Relaxed surfaces of Na2La2GeTi2O10 (I4/mmm)

Miller indices refer to the conventional cell with roughly a = 3.8 Å, c = 28.5 Å. A slab's termination, or an adsorbate's site, needn't be the most stable one. Unless it was free, the lattice is the bulk crystal's, which may come from another functional.

A (001) slab (1 Ge, 2 La, 2 Na, 10 O and 2 Ti atoms), relaxed in r2SCAN:
17
Lattice="3.8059 0 0 0 3.8059 0 0 0 27.7135" pbc="T T F"
Na 0 0 7.896
O 1.903 1.903 7.885
Ti 1.903 1.903 9.612
O 1.903 0 10.056
O 0 1.903 10.056
La 0 0 11.775
O 1.903 1.903 12.027
O 1.903 0 13.857
O 0 1.903 13.857
Ge 1.903 1.903 13.857
O 1.903 1.903 15.686
La 0 0 15.939
O 1.903 0 17.657
O 0 1.903 17.657
Ti 1.903 1.903 18.102
Na 0 0 19.818
O 1.903 1.903 19.828

A (110) slab (4 Ge, 8 La, 8 Na, 40 O and 8 Ti atoms), relaxed in r2SCAN with the first 28 atoms held:
68
Lattice="5.3824 0 0 -2.6912 14.2826 0 0 0 26.4048" pbc="T T F"
Ge 2.691 0 11.857
O 2.691 1.83 11.857
La 0 2.082 11.857
Ti 2.691 4.237 11.857
Na 0 6.037 11.857
O 2.691 5.97 11.857
Na 2.691 8.246 11.857
O 0 8.313 11.857
Ti 0 10.045 11.857
La 2.691 12.201 11.857
O 0 12.453 11.857
O 1.346 0 13.202
O 4.037 0 13.202
O 1.346 3.794 13.202
O 4.037 3.794 13.202
O -1.346 10.489 13.202
O 1.346 10.489 13.202
Ge 0 0 14.548
O 0 1.83 14.548
La 2.691 2.082 14.548
Ti 0 4.237 14.548
O 0 5.97 14.548
Na 2.691 6.037 14.548
Na 0 8.246 14.548
O 2.691 8.313 14.548
Ti 2.691 10.045 14.548
La 0 12.201 14.548
O 2.691 12.453 14.548
O 1.986 0 8.138
O 3.934 3.891 8.076
O 1.242 10.391 8.076
O -0.014 1.695 8.969
O 2.677 12.588 8.969
Ge 0.475 0 9.088
La 2.914 2.04 9.113
La 0.223 12.243 9.113
Ti -0.136 4.299 9.229
Na 2.707 6.022 9.227
Na 0.016 8.261 9.227
Ti 2.555 9.983 9.229
O 0.008 6.019 9.335
O 2.699 8.264 9.335
O 1.513 3.764 10.271
O -1.178 10.519 10.271
O 3.834 0 10.391
O 4.193 3.809 10.675
O 1.502 10.473 10.675
O 1.115 0 10.762
O 3.806 0 15.643
O 1.502 3.809 15.73
O -1.189 10.473 15.73
O 1.142 0 16.014
O 4.204 3.764 16.134
O 1.513 10.519 16.134
O 2.699 6.019 17.07
O 0.008 8.264 17.07
Ti 2.555 4.299 17.176
Na 0.016 6.022 17.178
Na 2.707 8.261 17.178
Ti -0.136 9.983 17.176
Ge 3.166 0 17.317
La 0.223 2.04 17.292
La 2.914 12.243 17.292
O 2.677 1.695 17.436
O -0.014 12.588 17.436
O 4.677 0 18.267
O 1.242 3.891 18.329
O -1.449 10.391 18.329

A (100) slab (6 Ge, 12 La, 12 Na, 60 O and 12 Ti atoms), relaxed in r2SCAN:
102
Lattice="3.8059 0 0 0 28.5652 0 0 0 25.1549" pbc="T T F"
O 0 10.35 7.642
O 0 18.216 7.642
O 0 0 7.85
O 0 3.474 7.81
O 1.903 12.495 7.827
O 1.903 16.07 7.827
O 0 25.091 7.81
Ti 1.903 9.976 7.876
O 0 14.283 7.935
Ge 1.903 14.283 7.895
Ti 1.903 18.589 7.876
O 1.903 8.272 8.048
O 1.903 20.293 8.048
La 1.903 2.013 8.071
La 1.903 26.552 8.071
Na 1.903 6.062 8.166
Na 1.903 22.503 8.166
La 0 12.212 9.445
La 0 16.353 9.445
O 0 5.874 9.547
O 0 22.691 9.547
O 1.903 0 9.737
O 1.903 3.743 9.734
Ti 0 4.132 9.676
Na 0 8.2 9.673
O 1.903 10.495 9.65
O 1.903 18.07 9.65
Na 0 20.366 9.673
Ti 0 24.433 9.676
O 1.903 24.822 9.734
Ge 0 0 9.779
O 0 1.827 9.849
O 1.903 14.283 9.757
O 0 26.738 9.849
O 1.903 8.288 11.573
Ti 1.903 10.029 11.596
O 0 10.439 11.561
O 1.903 12.431 11.635
Ge 1.903 14.283 11.591
O 1.903 16.134 11.635
O 0 18.126 11.561
Ti 1.903 18.536 11.596
O 1.903 20.277 11.573
O 0 0 11.66
O 0 3.875 11.651
Na 1.903 5.977 11.717
O 0 14.283 11.657
Na 1.903 22.589 11.717
O 0 24.69 11.651
La 1.903 2.075 11.81
La 1.903 26.49 11.81
La 0 12.207 13.345
La 0 16.358 13.345
Na 0 8.306 13.437
Na 0 20.259 13.437
O 1.903 0 13.498
O 0 1.852 13.52
O 1.903 10.407 13.504
O 1.903 14.283 13.494
O 1.903 18.158 13.504
O 0 26.713 13.52
Ge 0 0 13.564
O 1.903 3.844 13.594
Ti 0 4.254 13.559
O 0 5.994 13.582
O 0 22.571 13.582
Ti 0 24.311 13.559
O 1.903 24.722 13.594
O 1.903 12.456 15.306
O 1.903 16.109 15.306
O 0 0 15.398
O 0 10.54 15.421
O 0 14.283 15.418
Ge 1.903 14.283 15.376
O 0 18.026 15.421
O 0 3.788 15.505
Na 1.903 6.083 15.481
Ti 1.903 10.151 15.479
Ti 1.903 18.414 15.479
Na 1.903 22.482 15.481
O 0 24.778 15.505
O 1.903 8.408 15.608
O 1.903 20.157 15.608
La 1.903 2.071 15.71
La 1.903 26.494 15.71
Na 0 8.221 16.989
Na 0 20.345 16.989
O 0 6.01 17.107
La 0 12.27 17.084
La 0 16.295 17.084
O 0 22.555 17.107
O 1.903 0 17.219
Ge 0 0 17.259
O 0 1.788 17.328
Ti 0 4.307 17.279
O 1.903 10.808 17.345
O 1.903 14.283 17.305
O 1.903 17.757 17.345
Ti 0 24.259 17.279
O 0 26.778 17.328
O 1.903 3.933 17.513
O 1.903 24.632 17.513

A (107) slab (8 Ge, 16 La, 16 Na, 80 O and 16 Ti atoms), relaxed in r2SCAN with the first 54 atoms held:
136
Lattice="7.6119 0 0 -1.903 19.5304 0 0 0 26.7732" pbc="T T F"
O 1.903 2.774 11.799
O 5.709 2.774 11.799
Na 1.903 5.713 11.937
Na 5.709 5.713 11.937
Ti 1.903 11.24 11.888
Ti 5.709 11.24 11.888
La 1.903 0.225 12.023
La 5.709 0.225 12.023
La 0 14.114 11.967
La 3.806 14.114 11.967
O 0 16.935 11.995
Ge 1.903 16.935 11.995
O 3.806 16.935 11.995
Ge 5.709 16.935 11.995
Ti 0 3.099 12.102
Ti 3.806 3.099 12.102
Na 0 8.626 12.052
Na 3.806 8.626 12.052
O 0 11.564 12.191
O 3.806 11.564 12.191
O 0 1.477 13.191
O 3.806 1.477 13.191
O 1.903 18.273 13.243
O 5.709 18.273 13.243
O 0 4.366 13.283
O 3.806 4.366 13.283
O 1.903 15.637 13.387
O 5.709 15.637 13.387
O 1.903 7.377 13.49
O 5.709 7.377 13.49
O 1.903 13 13.53
O 5.709 13 13.53
O 1.903 10.266 13.582
O 5.709 10.266 13.582
O 1.903 0.179 14.583
O 5.709 0.179 14.583
Na 1.903 3.117 14.721
Na 5.709 3.117 14.721
Ti 1.903 8.644 14.672
Ti 5.709 8.644 14.672
La 0 11.518 14.75
La 3.806 11.518 14.75
Na 0 6.03 14.836
Na 3.806 6.03 14.836
O 0 14.339 14.778
Ge 1.903 14.339 14.778
O 3.806 14.339 14.778
Ge 5.709 14.339 14.778
La 0 17.159 14.807
La 3.806 17.159 14.807
Ti 0 0.503 14.885
Ti 3.806 0.503 14.885
O 0 8.968 14.974
O 3.806 8.968 14.974
O 5.694 14.948 7.887
O 1.928 15.007 7.873
O -0.012 3.856 8.09
O 5.771 17.64 8.121
O 3.748 1.676 8.201
O 1.919 11.944 8.247
O 5.703 11.931 8.284
O 1.831 17.974 8.272
La 0.007 16.14 8.614
La 3.816 16.172 8.631
O 6.164 0.411 8.729
O 5.529 5.549 8.736
Ge 3.49 0.048 8.799
O 2.104 5.516 8.751
O 1.638 0.334 8.937
Ti 1.91 13.476 8.994
Ti 5.711 13.473 9.02
La 5.82 2.689 9.089
La 1.764 2.856 9.149
Ti -0.07 5.535 9.102
Na 0.013 11.066 9.142
Ge 5.726 19.085 9.052
Na 3.801 11.176 9.287
Ti 3.81 5.571 9.424
Na 1.983 8.078 9.429
Na 5.629 8.108 9.406
O 0.014 13.87 9.447
O 3.798 13.881 9.465
O -0.003 7.269 9.558
O 3.811 3.94 10.305
O 0.019 1.942 10.36
O 3.817 0.217 10.56
O 3.813 6.921 10.558
O 1.905 15.9 10.562
O -0.003 4.695 10.675
O 1.941 9.903 10.744
O 5.709 15.693 10.693
O 5.672 9.889 10.762
O 5.7 18.591 10.777
O 1.906 12.903 10.932
O 5.709 12.885 10.957
O 1.903 18.389 15.816
O 5.706 18.37 15.841
O -0.038 1.84 16.029
O 3.843 1.853 16.011
O 1.912 12.682 15.996
O 1.906 7.048 16.098
O 1.903 15.58 16.08
O 5.701 4.822 16.216
O 5.698 11.526 16.213
O 5.707 15.373 16.211
O 1.884 9.801 16.414
O 5.704 7.802 16.468
O 1.906 4.473 17.215
Na -0.08 3.665 17.344
Ti 5.705 6.172 17.349
O -0.014 17.404 17.326
O 3.813 17.392 17.308
Na 3.886 3.634 17.367
Na 5.714 0.566 17.486
Na 1.89 0.677 17.631
La 0.139 8.887 17.625
Ti 1.973 6.208 17.671
La 3.695 9.054 17.684
Ge 1.886 12.188 17.721
O 0.265 11.409 17.836
Ti 1.9 17.8 17.753
Ti 5.702 17.798 17.78
O -0.201 6.227 18.022
O 3.985 6.194 18.037
O 3.351 11.332 18.044
Ge 6.025 11.695 17.974
La 3.796 15.101 18.142
La -0.007 15.133 18.159
O 5.781 13.3 18.501
O 1.909 19.342 18.49
O 5.693 19.329 18.526
O 5.767 10.067 18.572
O 1.915 7.887 18.684
O 1.841 13.634 18.653
O 1.918 16.326 18.887
O 5.684 16.266 18.9

A (213) slab (7 Ge, 14 La, 14 Na, 70 O and 14 Ti atoms), relaxed in r2SCAN with the first 44 atoms held:
119
Lattice="8.5104 0 0 -0.851 14.509 0 0 0 27.1984" pbc="T T F"
La 5.957 3.397 11.472
O 0 7.374 11.626
Ti 2.553 11.536 11.746
O 6.808 11.972 11.668
O 1.702 1.348 11.839
Ti 0 5.669 11.931
O 4.255 5.232 12.009
O 2.553 9.83 12.051
La 5.106 13.807 12.205
O 0 3.299 12.354
Na 2.553 7.59 12.452
O 0.851 12.122 12.506
Ge 0 1.498 12.676
O 4.255 1.498 12.676
O 6.808 5.382 12.847
Na 5.106 9.914 12.901
O 7.659 14.205 12.998
La 2.553 3.697 13.148
O 5.106 7.674 13.301
O 3.404 12.272 13.344
Ti 7.659 11.836 13.422
O 6.808 1.647 13.514
Ti 5.106 5.968 13.606
O 0.851 5.532 13.684
O 7.659 10.13 13.727
La 1.702 14.107 13.88
O 5.106 3.599 14.03
Na 7.659 7.889 14.127
O 5.957 12.422 14.182
O 0.851 1.797 14.352
Ge 5.106 1.797 14.352
O 3.404 5.681 14.522
Na 1.702 10.214 14.576
O 4.255 14.505 14.674
La 7.659 3.996 14.823
O 1.702 7.973 14.977
O 0 12.571 15.019
Ti 4.255 12.135 15.097
O 3.404 1.947 15.19
Ti 1.702 6.268 15.282
O 5.957 5.831 15.36
O 4.255 10.429 15.402
La 6.808 14.406 15.556
O 1.702 3.898 15.705
O 1.757 11.949 7.366
O 5.311 0.459 7.622
O 7.794 4.119 7.806
La 4.12 2.656 8.219
Na 6.862 9.107 8.172
O 8.38 0.785 8.48
O 7.038 6.961 8.513
O 4.798 11.047 8.479
Ti 0.748 11.079 8.541
La 3.419 12.942 8.616
Ge 6.665 0.66 8.739
O 2.422 4.257 8.706
Ti 6.775 5.256 8.708
O 0.845 9.333 8.694
O 7.55 11.675 9.029
Na 0.83 7.15 9.114
O 2.682 1.05 9.241
O 5.021 4.76 9.244
O 6.101 2.236 9.375
La 0.51 2.971 9.415
Na 3.297 9.255 9.417
O 5.644 13.702 9.752
O 3.161 6.965 9.879
Ti 5.841 11.198 9.958
O 1.645 11.789 10.008
Ti 3.255 5.25 10.105
O 7.594 4.885 10.354
O 6.065 9.523 10.435
La -0.318 13.652 10.398
O 3.679 2.935 10.716
Na 5.889 7.334 10.781
O 4.24 11.776 10.93
Ge 3.24 1.214 10.964
O 7.677 1.16 11.11
O 1.681 5.012 11.224
Na -0.131 9.635 11.245
O 2.802 14.015 11.195
Na 4.416 8.199 15.557
Ge 1.68 2.144 15.877
Na 6.763 10.45 16.015
O 2.554 12.801 15.957
O 5.939 2.224 16.067
O -0.007 5.922 16.188
La 4.404 4.268 16.32
O 6.884 8.272 16.465
O 5.161 12.869 16.646
O 1.848 0.625 16.761
O 0.038 2.361 16.792
Ti 6.858 6.615 16.95
Ti 0.921 12.414 16.951
O 2.459 6.076 17.148
O 1.065 10.706 17.169
O 6.698 4.253 17.373
Na 0.845 8.455 17.439
La 3.517 14.434 17.571
Ge 6.925 2.464 17.707
O 7.626 13.031 17.71
O 5.071 6.559 17.897
O 6.826 0.693 17.961
Na 3.302 10.516 18.255
O 5.749 10.605 18.319
Ti 5.889 12.34 18.269
O 4.418 2.667 18.374
La 0.377 4.745 18.373
O 1.605 13.333 18.451
Ti 3.423 6.617 18.579
O 7.795 6.678 18.6
La 0.653 0.552 18.844
O 2.968 8.233 18.912
Na 6.207 8.557 18.892
O 7.868 2.78 19.23
O 4.615 13.09 19.221
Ge 3.292 3.207 19.521
O 2.937 4.898 19.622
O 2.163 2.1 20.062

A (211) slab (7 Ge, 14 La, 14 Na, 70 O and 14 Ti atoms), relaxed in r2SCAN with the first 44 atoms held:
119
Lattice="8.5104 0 0 2.5531 14.3079 0 0 0 27.4" pbc="T T F"
La 6.808 12.483 11.568
O 2.553 10.774 11.669
Na 6.808 8.535 11.803
O 6.808 6.263 11.938
Ti 6.808 4.533 12.041
O 2.553 4.091 12.068
O 6.808 2.131 12.184
O 2.553 0.304 12.293
Ge 6.808 0.304 12.293
O 9.361 12.785 12.402
Ti 9.361 10.382 12.545
O 5.106 10.824 12.519
O 9.361 8.652 12.648
Na 9.361 6.38 12.784
O 5.106 4.142 12.917
La 0.851 2.432 13.019
O 5.106 0.354 13.143
La 3.404 12.584 13.267
O 7.659 10.875 13.368
Na 3.404 8.636 13.502
O 3.404 6.364 13.637
Ti 3.404 4.635 13.74
O 7.659 4.192 13.767
O 3.404 2.232 13.884
Ge 3.404 0.405 13.992
O 7.659 0.405 13.992
O 5.957 12.886 14.101
Ti 5.957 10.483 14.244
O 10.212 10.926 14.218
O 5.957 8.754 14.347
Na 5.957 6.482 14.483
O 1.702 4.243 14.616
La 5.957 2.534 14.718
O 1.702 0.456 14.842
La 8.51 12.685 14.966
O 4.255 10.976 15.068
Na 8.51 8.737 15.201
O 8.51 6.465 15.336
Ti 8.51 4.736 15.439
O 4.255 4.293 15.466
O 8.51 2.333 15.583
O 4.255 0.506 15.691
Ge 8.51 0.506 15.691
O 2.553 12.987 15.8
O 3.605 0.008 7.113
O 6.204 3.544 7.781
O 6.68 0.06 8.012
La 2.441 2.099 8.022
O 8.841 10.943 8.148
La 4.972 12.416 8.212
Ge 4.96 0.076 8.267
O 0.735 3.517 8.7
O 1.125 0.1 8.829
Ti 5.101 4.486 8.801
O 5.392 6.194 8.843
Na 5.34 8.309 8.837
O 4.513 1.616 9.031
O 3.288 11.032 9.081
O 3.302 4.024 9.21
Ti 7.705 10.144 9.237
O 7.079 12.899 9.168
La 7.326 2.206 9.324
Na 7.72 6.176 9.414
O 7.793 8.404 9.362
O 5.855 10.54 9.544
La 9.883 12.499 9.568
Ti 1.604 4.34 10.246
Na 1.611 8.318 10.181
O 1.504 6.065 10.253
O 2.04 1.926 10.449
O 5.882 3.914 10.396
Ge 1.577 0.212 10.622
O 4.578 12.775 10.634
O 5.973 0.199 10.68
O 4.043 8.644 10.727
Ti 4.103 10.395 10.69
O 8.452 10.775 10.81
Na 4.124 6.34 11.096
O 8.476 3.944 11.213
O 8.541 0.233 11.441
La 4.32 2.244 11.408
O 6.769 11.011 15.931
Na 2.801 6.656 16.044
Ti 2.526 10.646 15.991
O 2.634 8.923 16.059
La 2.696 2.591 16.276
O 6.811 4.359 16.258
O 6.789 0.547 16.412
La 5.257 12.744 16.545
O 9.32 11.105 16.689
Na 5.287 8.85 16.794
O 5.043 6.535 17.025
O 5.134 2.432 17.116
Ti 5.163 4.796 17.23
O 9.265 4.41 17.411
O 7.634 13.108 17.393
Ge 5.122 0.624 17.482
O 0.674 0.652 17.528
O 7.626 8.901 17.687
Na 7.493 6.614 17.75
Ti 7.705 10.635 17.817
O 3.351 11.371 17.772
O 3.294 0.727 18.122
La 7.376 2.67 18.095
O 3.425 4.252 18.095
La 9.891 12.946 18.344
O 5.932 11.169 18.539
O 6.139 4.6 18.788
Ge 1.754 0.714 18.941
O 6.219 0.747 18.935
Ti 1.835 4.226 18.933
O 8.779 11.132 19.219
Ti 4.339 11.504 19.343
O 1.353 2.351 19.492
O 3.952 13.47 19.685
Na 10.199 9.536 19.788
O 1.95 5.493 20.05
Na 4.336 5.503 19.978
O 3.68 10.357 20.392

A (101) slab (3 Ge, 6 La, 6 Na, 30 O and 6 Ti atoms), relaxed in r2SCAN with the first 19 atoms held:
51
Lattice="3.8059 0 0 -1.903 14.4088 0 0 0 26.6616" pbc="T T F"
Na 0 7.671 11.296
O 1.903 9.894 11.593
La 0 11.591 11.819
O 1.903 13.655 12.094
La 1.903 1.31 12.369
O 0 3.007 12.595
Na 1.903 5.23 12.891
O 1.903 7.486 13.192
Ti 1.903 9.203 13.42
O 0 9.643 13.479
O 1.903 11.589 13.738
O 0 13.404 13.98
Ge 1.903 13.404 13.98
O 0 0.809 14.222
O 1.903 2.755 14.481
Ti 0 3.195 14.54
O 0 4.912 14.768
Na 0 7.168 15.069
O 1.903 9.392 15.365
O 1.903 10.657 7.845
La 0 11.979 8.216
O 1.903 14.252 8.292
O 0 3.236 8.735
La 1.903 1.709 8.751
Na 1.903 5.754 9.431
O 1.903 7.962 9.554
Ti 1.903 9.674 9.587
O 0 10.17 9.727
O 1.903 12.114 10.009
O 0 13.942 10.18
Ge 1.903 13.917 10.173
O 0 1.313 10.521
O 1.903 3.223 10.663
Ti 0 3.612 10.662
O 0 5.359 10.83
La 0 11.211 15.637
O 1.903 13.097 15.811
La 1.903 0.764 16.316
O 0 2.489 16.396
Na 1.903 4.781 16.685
O 1.903 7.164 17.103
Ti 1.903 8.954 17.145
O 1.903 11.085 17.439
O 0 9.081 17.489
O 0 12.877 17.598
Ge 1.903 12.892 17.64
O 0 0.248 17.918
Ti 0 2.784 18.216
O 0 4.502 18.23
Na 0 6.72 18.278
O 1.903 2.391 18.404
